Relaxed structures: CsScS2

A uniaxial stress strained CsScS2 along [1-100]. Positive strain is tensile. Indices refer to the conventional cell of the ordered crystal (P63/mmc). The atoms and the rest of the lattice relaxed, so that the only stress is the imposed one.

CsScS2 (P63/mmc), relaxed in rVV10 (our DFT code):
{"group": "P6_3/mmc", "cell": {"a": 3.89, "c": 15.864}, "sites": [["Cs", "2c", "1/3", "2/3", 0.25], ["S", "4f", "1/3", "2/3", 0.5877], ["Sc", "2a", 0, 0, 0]]}

CsScS2 (P63/mmc), relaxed in HISS (our DFT code):
{"group": "P6_3/mmc", "cell": {"a": 3.867, "c": 15.799}, "sites": [["Cs", "2c", "1/3", "2/3", 0.25], ["S", "4f", "1/3", "2/3", 0.5869], ["Sc", "2a", 0, 0, 0]]}

CsScS2 (P63/mmc), relaxed in LDA (CP2K):
{"group": "P6_3/mmc", "cell": {"a": 3.793, "c": 15.446}, "sites": [["Cs", "2c", "1/3", "2/3", 0.25], ["S", "4f", "1/3", "2/3", 0.588], ["Sc", "2a", 0, 0, 0]]}

CsScS2 (P63/mmc), -1.5% uniaxial strain along [1-100], relaxed in HSE06 (our DFT code):
{"group": "Cmcm", "cell": {"a": 3.896, "b": 6.617, "c": 15.876}, "sites": [["Cs", "4c", 0, 0.3297, 0.75], ["S", "8f", 0, 0.3341, 0.087], ["Sc", "4a", 0, 0, 0]]}

CsScS2 (P63/mmc), -1.5% uniaxial strain along [1-100], relaxed in PBEsol (VASP):
{"group": "Cmcm", "cell": {"a": 3.851, "b": 6.539, "c": 15.687}, "sites": [["Cs", "4c", 0, 0.3293, 0.75], ["S", "8f", 0, 0.3344, 0.0882], ["Sc", "4a", 0, 0, 0]]}

CsScS2 (P63/mmc), -1.5% uniaxial strain along [1-100], relaxed in r2SCAN (our DFT code):
{"group": "Cmcm", "cell": {"a": 3.896, "b": 6.616, "c": 15.939}, "sites": [["Cs", "4c", 0, 0.3296, 0.75], ["S", "8f", 0, 0.3341, 0.0871], ["Sc", "4a", 0, 0, 0]]}

CsScS2 (P63/mmc), -1.5% uniaxial strain along [1-100], relaxed in rVV10 (our DFT code):
{"group": "Cmcm", "cell": {"a": 3.908, "b": 6.636, "c": 15.907}, "sites": [["Cs", "4c", 0, 0.3293, 0.75], ["S", "8f", 0, 0.3341, 0.088], ["Sc", "4a", 0, 0, 0]]}

CsScS2 (P63/mmc), -1.5% uniaxial strain along [1-100], relaxed in HISS (our DFT code):
{"group": "Cmcm", "cell": {"a": 3.885, "b": 6.598, "c": 15.838}, "sites": [["Cs", "4c", 0, 0.3298, 0.75], ["S", "8f", 0, 0.3341, 0.0871], ["Sc", "4a", 0, 0, 0]]}

CsScS2 (P63/mmc), -1.5% uniaxial strain along [1-100], relaxed in LDA (CP2K):
{"group": "Cmcm", "cell": {"a": 3.811, "b": 6.472, "c": 15.489}, "sites": [["Cs", "4c", 0, 0.3292, 0.75], ["S", "8f", 0, 0.3344, 0.0883], ["Sc", "4a", 0, 0, 0]]}

CsScS2 (P63/mmc), -3% uniaxial strain along [1-100], relaxed in HSE06 (our DFT code):
{"group": "Cmcm", "cell": {"a": 3.915, "b": 6.516, "c": 15.912}, "sites": [["Cs", "4c", 0, 0.3253, 0.75], ["S", "8f", 0, 0.3351, 0.0873], ["Sc", "4a", 0, 0, 0]]}

CsScS2 (P63/mmc), -3% uniaxial strain along [1-100], relaxed in PBEsol (VASP):
{"group": "Cmcm", "cell": {"a": 3.87, "b": 6.44, "c": 15.726}, "sites": [["Cs", "4c", 0, 0.3245, 0.75], ["S", "8f", 0, 0.3357, 0.0884], ["Sc", "4a", 0, 0, 0]]}

CsScS2 (P63/mmc), -3% uniaxial strain along [1-100], relaxed in r2SCAN (our DFT code):
{"group": "Cmcm", "cell": {"a": 3.916, "b": 6.516, "c": 15.975}, "sites": [["Cs", "4c", 0, 0.3251, 0.75], ["S", "8f", 0, 0.3351, 0.0873], ["Sc", "4a", 0, 0, 0]]}

CsScS2 (P63/mmc), -3% uniaxial strain along [1-100], relaxed in rVV10 (our DFT code):
{"group": "Cmcm", "cell": {"a": 3.928, "b": 6.535, "c": 15.947}, "sites": [["Cs", "4c", 0, 0.3246, 0.75], ["S", "8f", 0, 0.3352, 0.0882], ["Sc", "4a", 0, 0, 0]]}

CsScS2 (P63/mmc), -3% uniaxial strain along [1-100], relaxed in HISS (our DFT code):
{"group": "Cmcm", "cell": {"a": 3.904, "b": 6.497, "c": 15.875}, "sites": [["Cs", "4c", 0, 0.3254, 0.75], ["S", "8f", 0, 0.3351, 0.0874], ["Sc", "4a", 0, 0, 0]]}

CsScS2 (P63/mmc), -3% uniaxial strain along [1-100], relaxed in LDA (CP2K):
{"group": "Cmcm", "cell": {"a": 3.831, "b": 6.373, "c": 15.528}, "sites": [["Cs", "4c", 0, 0.3243, 0.75], ["S", "8f", 0, 0.3358, 0.0885], ["Sc", "4a", 0, 0, 0]]}

CsScS2 (P63/mmc), -4.5% uniaxial strain along [1-100], relaxed in HSE06 (our DFT code):
{"group": "Cmcm", "cell": {"a": 3.937, "b": 6.415, "c": 15.945}, "sites": [["Cs", "4c", 0, 0.3202, 0.75], ["S", "8f", 0, 0.3364, 0.0876], ["Sc", "4a", 0, 0, 0]]}

CsScS2 (P63/mmc), -4.5% uniaxial strain along [1-100], relaxed in PBEsol (VASP):
{"group": "Cmcm", "cell": {"a": 3.893, "b": 6.34, "c": 15.76}, "sites": [["Cs", "4c", 0, 0.319, 0.75], ["S", "8f", 0, 0.3372, 0.0887], ["Sc", "4a", 0, 0, 0]]}

CsScS2 (P63/mmc), -4.5% uniaxial strain along [1-100], relaxed in r2SCAN (our DFT code):
{"group": "Cmcm", "cell": {"a": 3.938, "b": 6.415, "c": 16.009}, "sites": [["Cs", "4c", 0, 0.3196, 0.75], ["S", "8f", 0, 0.3364, 0.0876], ["Sc", "4a", 0, 0, 0]]}

CsScS2 (P63/mmc), -4.5% uniaxial strain along [1-100], relaxed in rVV10 (our DFT code):
{"group": "Cmcm", "cell": {"a": 3.952, "b": 6.434, "c": 15.983}, "sites": [["Cs", "4c", 0, 0.3189, 0.75], ["S", "8f", 0, 0.3366, 0.0884], ["Sc", "4a", 0, 0, 0]]}

CsScS2 (P63/mmc), -4.5% uniaxial strain along [1-100], relaxed in vdW-DF3-opt2 (Quantum ESPRESSO):
{"group": "Cmcm", "cell": {"a": 3.903, "b": 6.357, "c": 15.853}, "sites": [["Cs", "4c", 0, 0.3185, 0.75], ["S", "8f", 0, 0.3371, 0.0887], ["Sc", "4a", 0, 0, 0]]}

CsScS2 (P63/mmc), -4.5% uniaxial strain along [1-100], relaxed in HISS (our DFT code):
{"group": "Cmcm", "cell": {"a": 3.926, "b": 6.397, "c": 15.908}, "sites": [["Cs", "4c", 0, 0.3203, 0.75], ["S", "8f", 0, 0.3364, 0.0877], ["Sc", "4a", 0, 0, 0]]}

CsScS2 (P63/mmc), -4.5% uniaxial strain along [1-100], relaxed in LDA (CP2K):
{"group": "Cmcm", "cell": {"a": 3.854, "b": 6.274, "c": 15.565}, "sites": [["Cs", "4c", 0, 0.3187, 0.75], ["S", "8f", 0, 0.3375, 0.0888], ["Sc", "4a", 0, 0, 0]]}

CsScS2 (P63/mmc), -4.5% uniaxial strain along [1-100], other dimensions held, relaxed in HSE06 (our DFT code):
{"group": "Cmcm", "cell": {"a": 3.878, "b": 6.415, "c": 15.838}, "sites": [["Cs", "4c", 0, 0.3231, 0.75], ["S", "8f", 0, 0.3359, 0.0882], ["Sc", "4a", 0, 0, 0]]}

CsScS2 (P63/mmc), -4.5% uniaxial strain along [1-100], other dimensions held, relaxed in PBEsol (VASP):
{"group": "Cmcm", "cell": {"a": 3.833, "b": 6.34, "c": 15.646}, "sites": [["Cs", "4c", 0, 0.3224, 0.75], ["S", "8f", 0, 0.3364, 0.0894], ["Sc", "4a", 0, 0, 0]]}

CsScS2 (P63/mmc), -4.5% uniaxial strain along [1-100], other dimensions held, relaxed in r2SCAN (our DFT code):
{"group": "Cmcm", "cell": {"a": 3.878, "b": 6.415, "c": 15.9}, "sites": [["Cs", "4c", 0, 0.3228, 0.75], ["S", "8f", 0, 0.3359, 0.0882], ["Sc", "4a", 0, 0, 0]]}

CsScS2 (P63/mmc), -4.5% uniaxial strain along [1-100], other dimensions held, relaxed in rVV10 (our DFT code):
{"group": "Cmcm", "cell": {"a": 3.89, "b": 6.434, "c": 15.864}, "sites": [["Cs", "4c", 0, 0.3224, 0.75], ["S", "8f", 0, 0.336, 0.0891], ["Sc", "4a", 0, 0, 0]]}

CsScS2 (P63/mmc), -4.5% uniaxial strain along [1-100], other dimensions held, relaxed in HISS (our DFT code):
{"group": "Cmcm", "cell": {"a": 3.867, "b": 6.397, "c": 15.799}, "sites": [["Cs", "4c", 0, 0.3232, 0.75], ["S", "8f", 0, 0.3358, 0.0883], ["Sc", "4a", 0, 0, 0]]}

CsScS2 (P63/mmc), -4.5% uniaxial strain along [1-100], other dimensions held, relaxed in LDA (CP2K):
{"group": "Cmcm", "cell": {"a": 3.793, "b": 6.274, "c": 15.446}, "sites": [["Cs", "4c", 0, 0.3221, 0.75], ["S", "8f", 0, 0.3366, 0.0894], ["Sc", "4a", 0, 0, 0]]}
